Relaxed surfaces of MgAl2O4 (Fd-3m)

Miller indices refer to the conventional cell with roughly a = 8.1 Å. A slab's termination, or an adsorbate's site, needn't be the most stable one. Unless it was free, the lattice is the bulk crystal's, which may come from another functional.

A (310) slab (32 Al, 16 Mg and 64 O atoms), relaxed in r2SCAN:
112
Lattice="8.0846 0 0 0 12.7828 0 0 0 24.6851" pbc="T T F"
O 2.171 5.296 7.258
O 5.66 5.295 7.32
O 0.478 1.498 7.481
Al 3.932 5.427 7.589
O 3.768 7.198 7.742
Mg 0.976 3.702 7.805
O 3.796 0.826 7.985
Al 1.895 6.986 8.016
Mg 6.037 7.12 7.951
O 0.02 7.208 8.006
Al 2.013 1.028 8.091
O 6.108 9.081 8.379
O 5.87 2.714 8.514
O 1.859 8.801 8.585
Mg 3.944 8.981 8.584
Al 8.043 8.965 8.696
Al 4.149 2.512 8.793
O 2.303 2.671 8.786
Mg 7.137 1.312 8.876
Al 6.062 4.457 9.006
O 7.874 10.72 8.983
O 4.119 4.402 9.066
O 7.963 4.522 9.207
O 4.187 10.858 9.213
Al 6.087 10.749 9.257
O 2.052 0.171 9.687
O 5.97 12.599 9.708
Al 4.036 12.707 9.659
O 6.181 6.256 9.783
Al 8.036 6.352 9.836
O 1.827 6.521 9.794
Mg 0.95 11.487 10.332
O 3.921 1.75 10.431
O 0.077 8.228 10.381
O 0.089 1.969 10.534
Mg 2.958 5.089 10.469
Al 1.962 8.333 10.5
O 3.838 8.448 10.543
Al 2.007 1.963 10.553
Al 8.018 3.8 11.046
O 6.135 3.988 10.957
O 5.923 10.352 11.045
Al 3.988 10.235 11.113
O 1.854 3.705 11.229
O 2.059 10.119 11.171
O 4.124 12.062 11.479
O 7.931 5.652 11.556
Al 5.978 5.752 11.604
Mg 5.064 2.587 11.742
Al 6.034 12.149 11.653
O 4.073 5.853 11.837
Mg 7.036 8.948 11.78
O 7.938 12.194 11.809
O 1.848 1.417 12.32
Al 4.004 7.689 12.329
O 2.1 7.833 12.314
O 6.143 1.115 12.371
Al 8.046 1.259 12.356
O 5.89 7.531 12.365
O 0.031 3.095 12.848
Mg 2.994 0 12.905
Mg 1.022 6.361 12.943
O 3.896 9.537 12.877
Al 1.992 9.581 13.032
Al 1.935 3.196 13.081
O 3.889 3.296 13.129
O 0.081 9.669 13.206
O 5.896 5.243 13.456
O 6.101 11.612 13.514
Al 3.976 5.148 13.639
O 1.881 11.378 13.64
Al 8.031 11.495 13.572
O 2.092 4.959 13.728
O 7.88 0.5 14.142
Al 6.05 6.985 14.132
Al 6.004 0.615 14.185
Mg 7 3.859 14.216
O 4.131 6.979 14.151
O 4.12 0.72 14.304
O 7.963 7.198 14.254
Mg 4.992 10.244 14.353
Al 3.994 2.596 14.85
O 5.87 2.427 14.891
O 2.139 2.692 14.902
O 6.094 8.777 14.998
Al 8.078 9.024 15.026
O 1.928 9.132 14.977
Al 2.045 10.982 15.428
O 3.921 4.426 15.478
O 0.145 10.872 15.472
O 0.077 4.546 15.619
Al 2.02 4.491 15.679
O 3.832 11.011 15.702
Mg 3.095 7.636 15.81
O 6.345 6.277 15.899
Al 0.106 6.436 15.892
Al 4 12.766 15.99
O 5.902 0.147 16.1
Mg 7.986 12.75 16.101
O 1.828 6.234 16.171
O 2.065 12.65 16.306
Al 6.055 7.92 16.594
O 4.063 1.74 16.679
Mg 1.995 1.827 16.734
Al 5.937 1.962 16.669
O 7.838 8.122 16.7
O 7.81 1.75 16.943
Mg 5.019 5.246 16.88
Al 7.974 3.521 17.096
O 4.52 7.45 17.204
O 1.618 3.653 17.365
O 6.213 3.652 17.427

A (311) slab (40 Al, 20 Mg and 80 O atoms), relaxed in r2SCAN:
140
Lattice="9.9015 0 0 3.3005 10.9465 0 0 0 26.5079" pbc="T T F"
O 6.744 1.059 7.586
O 6.797 4.089 7.64
Al 6.112 5.627 7.557
O 7.544 6.514 7.639
O 9.195 9.054 7.595
O 0.859 1.207 7.83
O 2.59 6.71 7.804
O 1.702 3.932 7.928
Mg 8.792 1.598 7.98
Mg 10.573 7.484 7.991
O 3.399 9.459 8.013
Al 2.256 2.214 8.442
Al 3.037 5.043 8.421
Al 10.02 10.419 8.405
Mg 5.833 2.53 8.463
Al 8.272 4.969 8.489
Al 3.909 7.807 8.461
Mg 7.621 8.338 8.478
Al 4.805 10.565 8.479
O 4.788 6.02 8.562
O 3.067 0.578 8.734
O 3.943 3.321 8.851
O 5.637 8.726 8.869
O 9.031 3.383 9.006
O 9.801 5.852 8.997
O 8.33 0.294 9.308
O 10.942 8.806 9.321
Al 10.675 4.216 9.543
Al 12.437 9.7 9.758
O 2.463 5.076 10.143
O 9.258 10.63 10.135
O 1.709 2.664 10.16
O 7.559 5.189 10.161
O 3.496 8.048 10.217
O 4.189 10.484 10.238
O 6.669 2.461 10.322
O 8.356 7.93 10.338
Mg 4.082 0.256 10.376
Mg 5.73 5.745 10.508
Al 7.437 0.734 10.848
Al 3.299 3.482 10.783
Al 8.207 3.467 10.801
Al 9.068 6.246 10.812
Al 5.035 8.933 10.832
Al 9.938 8.946 10.854
Mg 0.789 1.25 11.133
O 9.771 4.514 11.197
Mg 2.456 6.728 11.177
O 11.443 9.986 11.427
O 8.887 1.842 11.483
O 4.104 1.906 11.462
O 4.834 4.357 11.479
O 10.537 7.22 11.502
O 5.807 7.364 11.526
O 6.552 9.811 11.505
Al 5.759 2.74 11.979
Al 7.452 8.201 12.021
O 6.666 1.169 12.524
O 7.398 3.602 12.52
O 8.337 6.578 12.542
O 9.074 9.009 12.543
O 2.652 3.687 12.602
O 4.339 9.131 12.644
O 1.718 0.972 12.814
Mg 10.714 4.233 12.906
O 3.404 6.439 12.851
Mg 12.418 9.696 13.044
Al 3.279 1.99 13.218
Al 8.242 2.021 13.244
Al 4.126 4.727 13.254
Al 9.911 7.432 13.264
Al 4.972 7.464 13.29
Al 5.776 10.2 13.254
Mg 9.035 10.705 13.464
Mg 7.439 5.22 13.602
O 4.847 3.015 13.656
O 6.533 8.482 13.694
O 3.912 0.322 13.863
O 5.599 5.767 13.905
O 9.079 0.445 13.965
O 9.815 2.876 13.966
O 10.755 5.852 13.988
O 11.487 8.285 13.984
Al 0.799 1.253 14.487
Al 2.492 6.714 14.529
O 2.444 2.09 14.982
O 7.616 2.234 15.006
O 3.417 5.097 15.029
O 4.147 7.548 15.046
O 9.266 7.611 15.025
O 5 10.59 15.003
O 10.01 10.415 15.081
Mg 5.796 2.726 15.331
O 8.381 4.94 15.311
Mg 7.462 8.204 15.375
Al 3.216 0.521 15.676
Al 8.215 0.508 15.654
Al 9.085 3.208 15.696
Al 4.952 5.972 15.725
Al 9.946 5.987 15.707
Al 10.716 8.72 15.66
Mg 2.521 3.709 16
Mg 4.169 9.198 16.132
O 9.797 1.524 16.169
O 11.484 6.993 16.186
O 4.756 1.406 16.291
O 10.594 4.264 16.347
O 6.543 6.79 16.348
O 7.363 9.917 16.27
O 5.789 4.378 16.365
O 12.196 9.77 16.373
Al 9.016 10.7 16.75
Al 7.478 5.238 16.965
O 7.211 0.648 17.187
O 9.822 9.16 17.2
O 8.352 3.602 17.511
O 9.122 6.071 17.502
O 2.614 0.727 17.639
O 4.309 6.133 17.657
O 5.185 8.875 17.774
O 3.463 3.433 17.946
Mg 0.63 1.116 18.03
Al 4.342 1.646 18.047
Al 9.881 4.485 18.019
Mg 2.418 6.924 18.045
Al 6.747 9.835 18.029
Al 5.214 4.41 18.086
Al 5.996 7.24 18.066
Al 11.433 9.982 18.103
Mg 7.58 1.97 18.517
Mg 9.361 7.856 18.528
O 8.153 10.942 18.495
O 6.55 5.522 18.58
O 5.661 2.744 18.704
O 7.392 8.247 18.678
O 8.957 0.399 18.913
O 10.609 2.939 18.868
O 11.355 5.365 18.868
O 11.409 8.395 18.921
Al 2.14 3.827 18.951

A (531) slab (32 Al, 16 Mg and 64 O atoms), relaxed in r2SCAN with the first 44 atoms held:
112
Lattice="9.9015 0 0 -1.6503 9.763 0 0 0 25.4379" pbc="T T F"
O 1.471 1.922 10.688
O 0.735 7.001 10.651
O 6.601 1.862 10.799
Al 0.825 0.139 10.974
Al 5.776 0.139 10.974
Al 4.951 5.021 10.974
O 3.301 8.18 11.148
O 9.166 3.041 11.297
O 8.431 8.12 11.26
O 4.215 3.314 11.445
Mg 8.251 4.742 11.486
Al 8.251 1.395 11.657
Mg 6.601 7.81 11.828
O 0.735 9.239 11.869
O 5.686 9.511 12.017
O 6.422 4.433 12.054
O 1.65 4.372 12.166
Al 0.825 2.65 12.34
Al 5.776 2.65 12.34
Al 0 7.531 12.34
O 0 0.928 12.515
O 5.13 0.867 12.626
O 4.215 5.552 12.663
O -0.735 5.824 12.812
Mg 3.301 7.253 12.853
Al 3.301 3.905 13.023
Mg 3.301 0.558 13.194
O 7.336 1.986 13.235
O 2.386 2.259 13.384
O 1.471 6.943 13.421
O 6.601 6.883 13.532
Al 6.601 0.279 13.707
Al 0.825 5.16 13.707
Al 5.776 5.16 13.707
O 4.951 3.438 13.881
O 0.179 3.378 13.993
O -0.735 8.062 14.03
Mg 0 0 14.219
O 4.215 8.335 14.178
Al 8.251 6.416 14.39
Mg 8.251 3.068 14.561
O 2.386 4.496 14.602
O 7.336 4.769 14.75
O 6.422 9.454 14.787
O 2.126 9.661 7.057
O 2.6 5.139 7.255
Mg 1.731 6.923 7.407
Mg 2.14 0.439 7.775
O 6.472 1.105 7.841
O 1.108 2.071 7.916
Al 1.998 3.599 7.908
O -0.107 6.492 7.976
O 4.95 6.569 8.101
Al 5.088 0.037 8.218
Al 4.155 4.95 8.338
O 3.596 3.209 8.488
O 8.56 3.327 8.546
Al -0.652 4.939 8.615
O 7.396 7.873 8.647
Mg 6.369 9.625 8.599
O 2.568 7.864 8.819
Mg 6.703 2.722 8.881
Al 6.502 6.352 9.042
O 0.879 4.212 9.225
O 5.804 4.525 9.216
Al -0.897 7.499 9.446
O 4.764 9.025 9.439
O 0.018 9.135 9.379
Al 0.026 2.457 9.485
Al 4.1 7.362 9.629
O 8.181 5.76 9.785
O 4.226 0.513 9.883
O 9.156 0.825 10
O 3.515 5.566 9.975
Mg 3.353 2.215 10.124
Al 1.669 8.596 10.253
Mg 1.71 5.378 10.522
O 5.646 6.7 10.614
O 1.744 9.456 14.917
Al 1.608 2.807 14.98
Al 0.813 7.713 14.999
Al 5.715 7.656 15.087
O -0.008 5.961 15.294
O 5.096 5.876 15.429
O 5.919 0.832 15.536
O 0.925 1.131 15.467
Mg 4.93 2.523 15.608
Al 3.319 8.933 15.876
O 7.308 7.017 16.031
Mg 3.227 5.525 16.122
O 3.066 2.309 16.155
O 2.301 7.264 16.161
Al 6.618 5.362 16.33
Al 7.522 0.169 16.437
Al 2.538 0.499 16.45
O 0.062 8.621 16.497
O 8.135 2.017 16.568
O 4.936 8.416 16.639
O 0.533 3.253 16.747
O 5.833 3.724 16.904
Al 0.057 1.434 17.036
Mg 0.194 5.225 17.22
Al 7.398 3.306 17.415
Mg 8.416 7.942 17.437
O 2.282 9.466 17.426
O 7.389 9.701 17.441
O 8.029 4.867 17.529
Al 2.139 3.028 17.564
Al 1.357 7.931 17.574
O 2.489 4.685 17.73
O 1.614 1.357 17.992
O 0.187 6.895 18.309

A (331) slab (24 Al, 12 Mg and 48 O atoms), relaxed in r2SCAN with the first 33 atoms held:
84
Lattice="5.7166 0 0 2.8583 12.4591 0 0 0 25.5039" pbc="T T F"
Mg 1.429 3.607 10.869
O 4.287 8.924 10.925
O 7.146 8.71 10.975
O 3.014 2.516 11.126
O 5.561 2.516 11.126
Al 2.858 0.656 11.565
Al 5.717 0.656 11.565
Al 7.146 6.885 11.565
O 3.014 11.255 12.003
O 5.561 11.255 12.003
O 4.287 4.847 12.205
O 1.429 5.061 12.155
Mg 7.146 10.164 12.26
Al 4.287 2.951 12.492
Mg 4.287 8.197 12.724
O 1.429 0.841 12.83
O 4.287 1.055 12.78
O 2.703 7.106 12.981
O 5.872 7.106 12.981
Al 2.858 5.246 13.42
Al 5.717 5.246 13.42
Al 4.287 11.476 13.42
O 3.014 3.386 13.858
O 5.561 3.386 13.858
O 4.287 9.651 14.009
Mg 1.429 2.295 14.115
O 7.146 9.437 14.06
Al 7.146 7.541 14.347
Mg 4.287 0.328 14.579
O 1.429 5.645 14.634
O 4.287 5.431 14.685
O 3.014 11.697 14.836
O 5.561 11.697 14.836
O 4.287 11.81 7.303
Mg 4.287 6.785 7.366
O 2.785 5.633 7.453
O 5.79 5.633 7.453
Al 4.287 10.336 8.116
Mg 1.429 1.012 8.348
O 2.926 2.324 8.309
O 5.649 2.324 8.309
Al 2.864 4.068 8.26
Al 5.711 4.068 8.26
O 4.287 8.5 8.263
O 7.146 8.173 8.449
Al 7.146 6.35 8.62
Mg 7.146 11.474 9.031
O 1.429 4.48 9.191
O 4.287 4.213 9.303
O 2.969 10.395 9.338
O 5.606 10.395 9.338
Al 4.287 2.27 9.675
Al 2.809 8.543 9.699
Al 5.766 8.543 9.699
O 2.716 6.714 10.077
O 5.859 6.714 10.077
O 4.287 0.485 10.222
O 1.429 0.255 10.299
Mg 4.287 5.724 10.55
Al 4.287 10.838 10.729
Al 4.287 3.646 15.226
Al 2.91 9.839 15.317
Al 5.665 9.839 15.317
O 2.755 7.973 15.645
O 5.82 7.973 15.645
O 4.287 1.825 15.715
O 1.429 1.628 15.998
Mg 4.287 6.82 16.284
Al 4.287 12.082 16.375
O 4.287 10.231 16.495
O 2.937 3.761 16.626
O 5.638 3.761 16.626
Mg 1.429 5.092 16.644
O 7.146 9.908 16.68
Al 7.146 8.076 16.898
Al 2.976 1.884 16.999
Al 5.599 1.884 16.999
O 0.066 0.172 17.474
O 2.792 0.172 17.474
O 7.146 6.652 17.737
Mg 7.146 11.535 17.747
Al 4.287 4.186 17.803
O 4.287 5.841 17.909
O 4.287 2.43 18.254
